Relaxed structures: Rb2Ag2HfSe4

In Rb2Ag2HfSe4, every Hf atom was replaced by Ti, Zr or Sn. Each began in the structure of Rb2Ag2HfSe4, and the atoms and the lattice relaxed within its symmetry.

Rb2Ag2HfSe4 (C222), relaxed in HSE06 (VASP):
{"group": "C222", "cell": {"a": 6.305, "b": 14.092, "c": 6.277}, "sites": [["Ag", "2a", 0, 0, 0], ["Ag", "2c", 0, 0.5, 0.5], ["Hf", "2b", 0, 0.5, 0], ["Rb", "4k", 0.25, 0.25, 0.2606], ["Se", "8l", 0.2266, 0.3929, 0.7734]]}

Rb2Ag2TiSe4 (C222), relaxed in HSE06 (VASP):
{"group": "C222", "cell": {"a": 6.246, "b": 13.857, "c": 6.204}, "sites": [["Ag", "2a", 0, 0, 0], ["Ag", "2c", 0, 0.5, 0.5], ["Rb", "4k", 0.25, 0.25, 0.2619], ["Se", "8l", 0.2174, 0.3941, 0.7828], ["Ti", "2b", 0, 0.5, 0]]}

Rb2Ag2TiSe4 (C222), relaxed in PBEsol (GPAW):
{"group": "C222", "cell": {"a": 6.09, "b": 13.551, "c": 6.059}, "sites": [["Ag", "2a", 0, 0, 0], ["Ag", "2c", 0, 0.5, 0.5], ["Rb", "4k", 0.25, 0.25, 0.2649], ["Se", "8l", 0.2245, 0.3914, 0.7764], ["Ti", "2b", 0, 0.5, 0]]}

Rb2Ag2ZrSe4 (C222), relaxed in PBEsol (GPAW):
{"group": "C222", "cell": {"a": 6.158, "b": 13.748, "c": 6.144}, "sites": [["Ag", "2a", 0, 0, 0], ["Ag", "2c", 0, 0.5, 0.5], ["Rb", "4k", 0.25, 0.25, 0.2625], ["Se", "8l", 0.2356, 0.3905, 0.7651], ["Zr", "2b", 0, 0.5, 0]]}

Rb2Ag2ZrSe4 (C222), relaxed in r2SCAN (VASP):
{"group": "C222", "cell": {"a": 6.259, "b": 14.034, "c": 6.24}, "sites": [["Ag", "2a", 0, 0, 0], ["Ag", "2c", 0, 0.5, 0.5], ["Rb", "4k", 0.25, 0.25, 0.2637], ["Se", "8l", 0.2323, 0.3917, 0.7682], ["Zr", "2b", 0, 0.5, 0]]}

Rb2Ag2SnSe4 (C222), relaxed in PBEsol (GPAW):
{"group": "C222", "cell": {"a": 6.385, "b": 13.504, "c": 6.243}, "sites": [["Ag", "2a", 0, 0, 0], ["Ag", "2c", 0, 0.5, 0.5], ["Rb", "4k", 0.25, 0.25, 0.2521], ["Se", "8l", 0.2306, 0.3875, 0.7698], ["Sn", "2b", 0, 0.5, 0]]}

Rb2Ag2SnSe4 (C222), relaxed in r2SCAN (VASP):
{"group": "C222", "cell": {"a": 6.501, "b": 13.759, "c": 6.374}, "sites": [["Ag", "2a", 0, 0, 0], ["Ag", "2c", 0, 0.5, 0.5], ["Rb", "4k", 0.25, 0.25, 0.253], ["Se", "8l", 0.2261, 0.39, 0.7742], ["Sn", "2b", 0, 0.5, 0]]}
